Relaxed point defects in YBiV2O8 (I-4m2)

Each is one defect in a periodic cell, named by the atoms that it adds and removes. Nearby atoms may have rearranged, and its site needn't be the most stable one. Unless it was free, the lattice is the bulk crystal's, which may come from another functional.

Bi in place of one O atom (Bi5O31V8Y4, charge -2, atomic moments summing to 0.9 μB), loosely relaxed in r2SCAN:
48
Lattice="0 7.2192 -6.3616 7.2192 0 -6.3616 -7.2192 0 -6.3616" pbc="T T T"
O -0.577 5.967 -16.861
O 1.271 7.12 -14.865
V 0.005 3.711 -14.354
Bi -3.492 7.021 -14.23
O -3.234 4.749 -14.047
O 3.558 4.799 -13.728
O 0.053 2.385 -13.262
O -0.088 5.053 -13.284
O 2.192 7.196 -12.187
Bi -5.106 5.988 -11.93
O 2.278 3.471 -11.569
O -2.315 3.578 -11.588
Bi -0.032 3.668 -11.158
V 3.547 7.151 -11.124
V -3.02 6.974 -10.884
O 0.032 1.342 -10.82
O -0.047 5.999 -10.637
O 3.569 5.749 -10.17
O -3.578 1.207 -10.006
O 3.662 1.218 -9.989
O -2.954 5.709 -9.701
V -0.069 0.087 -9.614
Y -3.585 3.466 -9.502
Y 3.635 3.474 -9.546
O -1.329 3.4 -9.102
O 5.948 3.506 -9.108
O -5.853 3.766 -9.033
O 1.315 3.799 -9.033
O -1.239 0.403 -8.423
Bi 3.511 0.051 -7.958
V -0.053 3.7 -7.998
O 3.411 2.291 -7.552
O -3.689 2.189 -7.484
O -0.353 5.097 -7.074
O 0.115 2.417 -6.857
Y 0.056 0.116 -6.455
Y 6.913 0.188 -6.503
V -3.637 3.464 -6.332
V 3.549 3.589 -6.332
O -2.092 0.041 -6.014
O 4.833 0.048 -5.925
O -2.29 3.41 -5.256
O 2.36 3.093 -5.097
Bi 0.046 3.609 -4.786
O 0.049 1.403 -4.376
V 0.003 0.127 -3.212
O 1.271 0.112 -2.096
O -1.335 0.323 -2.135

One O vacancy (Bi8O63V16Y8, charge +2), loosely relaxed in r2SCAN:
95
Lattice="7.2192 -7.2192 6.3616 7.2192 7.2192 6.3616 -7.2192 -7.2192 6.3616" pbc="T T T"
O -0.118 -1.267 2.15
V 0.876 -0.003 2.613
Y -3.551 -3.598 3.172
O -1.278 -3.632 3.671
O 1.407 -3.546 3.686
O 1.264 -0.004 4.277
V 0.057 -3.57 4.755
Bi 3.808 -0.01 4.867
O -3.564 -4.929 5.232
O 3.653 -4.939 5.212
O 3.701 -2.329 5.258
O 3.705 2.286 5.253
O 0.073 -4.916 5.839
O 0.007 -2.214 5.825
V -3.56 -3.626 6.352
V 3.668 -3.645 6.354
Y 0.203 0.012 6.405
V 3.674 3.604 6.353
O -2.291 -7.184 6.836
O 4.956 -7.224 6.778
O 2.295 -7.229 6.87
O 2.419 -0.01 6.867
O 5.085 -0.009 6.865
O -5.179 -7.309 7.458
O -2.254 -3.643 7.466
O 2.366 -3.61 7.473
O 4.969 -3.646 7.473
O 4.974 3.612 7.474
V 3.654 -7.229 7.92
Bi 0.056 -3.59 7.923
Bi 7.266 -3.562 7.932
Bi 7.266 3.596 7.934
V -3.488 -7.251 8.048
V 3.746 -0.011 7.956
O 0.021 -8.489 8.42
O 0.066 -5.907 8.413
O 0.176 -1.281 8.413
O 7.336 -1.271 8.405
O 7.33 1.318 8.403
O 7.191 -5.904 8.467
O 3.679 -8.563 9.003
O 3.685 -5.897 9.003
O 3.723 -1.343 9.039
O 3.723 1.319 9.041
O -3.332 -8.578 9.085
O -3.487 -5.916 9.103
V 0.1 -7.198 9.526
Y -3.539 -3.596 9.538
Y 3.665 -3.638 9.537
V 0.122 0.021 9.519
V 7.289 0.022 9.526
O -1.266 -10.837 10.034
O 1.404 -10.801 10.046
O -1.272 -3.597 10.04
O 1.4 -3.588 10.047
O 5.938 -3.577 10.031
O 8.621 -3.628 10.045
O 1.441 -7.216 10.645
O 5.965 0.014 10.641
O -1.174 -7.169 10.681
O 1.353 0.02 10.725
O 8.567 0.024 10.658
Bi 3.733 -0.001 11.036
V 0.067 -10.814 11.12
Bi 3.594 -7.224 11.11
V 0.064 -3.588 11.123
V 7.274 -3.62 11.115
Bi 10.86 -0.012 11.09
O 3.645 -9.526 11.602
O 3.61 -4.928 11.582
O 3.684 -2.304 11.626
O 10.875 -2.321 11.579
O 0.063 -12.158 12.207
O 0.06 -9.468 12.207
O 7.237 -4.98 12.18
O 0.081 -4.928 12.216
O 7.281 -2.275 12.201
O 0.049 -2.241 12.208
Y 0.148 -7.199 12.715
V 3.661 -3.624 12.717
Y 7.271 0.015 12.704
O 2.45 -7.228 13.123
O 5.145 -7.217 13.179
O 2.369 -10.88 13.847
O 4.973 -3.658 13.821
O 9.591 -3.645 13.831
O 2.378 -3.576 13.859
V 3.789 -7.232 14.246
Bi 7.273 -3.605 14.283
O 7.406 -5.901 14.765
O 3.727 -8.568 15.318
O 3.715 -5.908 15.334
Y 3.688 -3.659 15.901
O 5.968 -7.193 16.916
Y 7.105 -7.2 18.924

One Bi vacancy (Bi7O64V16Y8, charge -3), relaxed in r2SCAN:
95
Lattice="7.2192 -7.2192 6.3616 7.2192 7.2192 6.3616 -7.2192 -7.2192 6.3616" pbc="T T T"
O -0.002 -1.326 2.052
V 0.002 -0.01 3.171
O -1.343 -3.612 3.695
O 1.348 -3.611 3.7
O 1.313 -0.009 4.319
V 0.001 -3.614 4.77
Bi 3.589 -0.022 4.771
O -3.607 -4.924 5.225
O 3.616 -4.922 5.226
O 3.619 -2.298 5.226
O 3.638 2.295 5.255
O -0.002 -4.961 5.84
O -0.001 -2.271 5.848
Y 7.22 -7.138 6.396
V -3.604 -3.612 6.371
V 3.608 -3.61 6.372
Y 7.219 -0.081 6.392
V 3.623 3.609 6.353
O -4.945 -7.222 6.872
O -2.266 -7.216 6.878
O 2.267 -7.216 6.878
O 4.946 -7.22 6.873
O 2.267 -0.005 6.878
O 4.946 0.002 6.872
O -2.287 -3.609 7.489
O 2.287 -3.609 7.485
O 4.864 -3.608 7.458
O 4.917 3.602 7.49
Bi 7.22 3.605 7.937
V -3.611 -7.219 7.951
V 3.612 -7.218 7.951
Bi 0.001 -3.613 7.964
V 3.611 -0.003 7.951
O -0.002 -8.515 8.429
O 0.002 -5.922 8.409
O 0.007 -1.311 8.416
O 7.222 -1.258 8.442
O 7.218 1.319 8.417
O 7.226 -5.967 8.455
O -3.615 -8.564 9.023
O 3.616 -8.564 9.024
O -3.608 -5.886 9.031
O 3.609 -5.885 9.032
O 3.605 -1.337 9.029
O 3.615 1.341 9.026
V 0.001 -7.211 9.547
Y 3.689 -3.611 9.508
Y 10.746 -3.612 9.506
V 0 -0.016 9.55
V 7.22 -0.003 9.528
Y -3.571 -10.83 9.561
Y 3.575 -10.83 9.56
O -1.341 -10.831 10.011
O 1.347 -10.835 10.018
O -1.349 -3.613 10.06
O 1.346 -3.613 10.056
O 5.79 -3.614 10.218
O 8.64 -3.611 10.208
O -1.312 -7.179 10.645
O 1.314 -7.181 10.644
O 1.313 -0.028 10.649
O 5.91 -7.223 10.68
O 5.908 -0.015 10.676
O 8.53 -0.009 10.677
V 0.001 -10.83 11.145
Bi 3.632 -7.242 11.131
V 0 -3.611 11.132
V 7.219 -3.616 11.118
Bi 3.63 0.019 11.13
Bi 10.809 0.018 11.131
O 3.61 -9.519 11.587
O 3.569 -4.925 11.62
O 3.566 -2.298 11.619
O 10.872 -2.298 11.616
O 0.001 -9.403 12.046
O -0.005 -12.25 12.058
O 0.001 -4.958 12.208
O 7.223 -4.961 12.246
O 0.003 -2.263 12.206
O 7.221 -2.274 12.253
Y 7.219 -7.188 12.705
V 3.598 -3.611 12.716
Y 7.219 -0.043 12.702
O 2.274 -7.219 13.232
O 4.953 -7.227 13.239
O 2.355 -10.834 13.812
O 4.902 -3.608 13.835
O 9.545 -3.602 13.836
O 2.31 -3.613 13.856
V 3.608 -7.223 14.312
Bi 7.217 -3.61 14.313
O 7.21 -5.938 14.791
O 3.609 -8.558 15.39
O 3.606 -5.879 15.386
O 5.907 -7.266 17.012
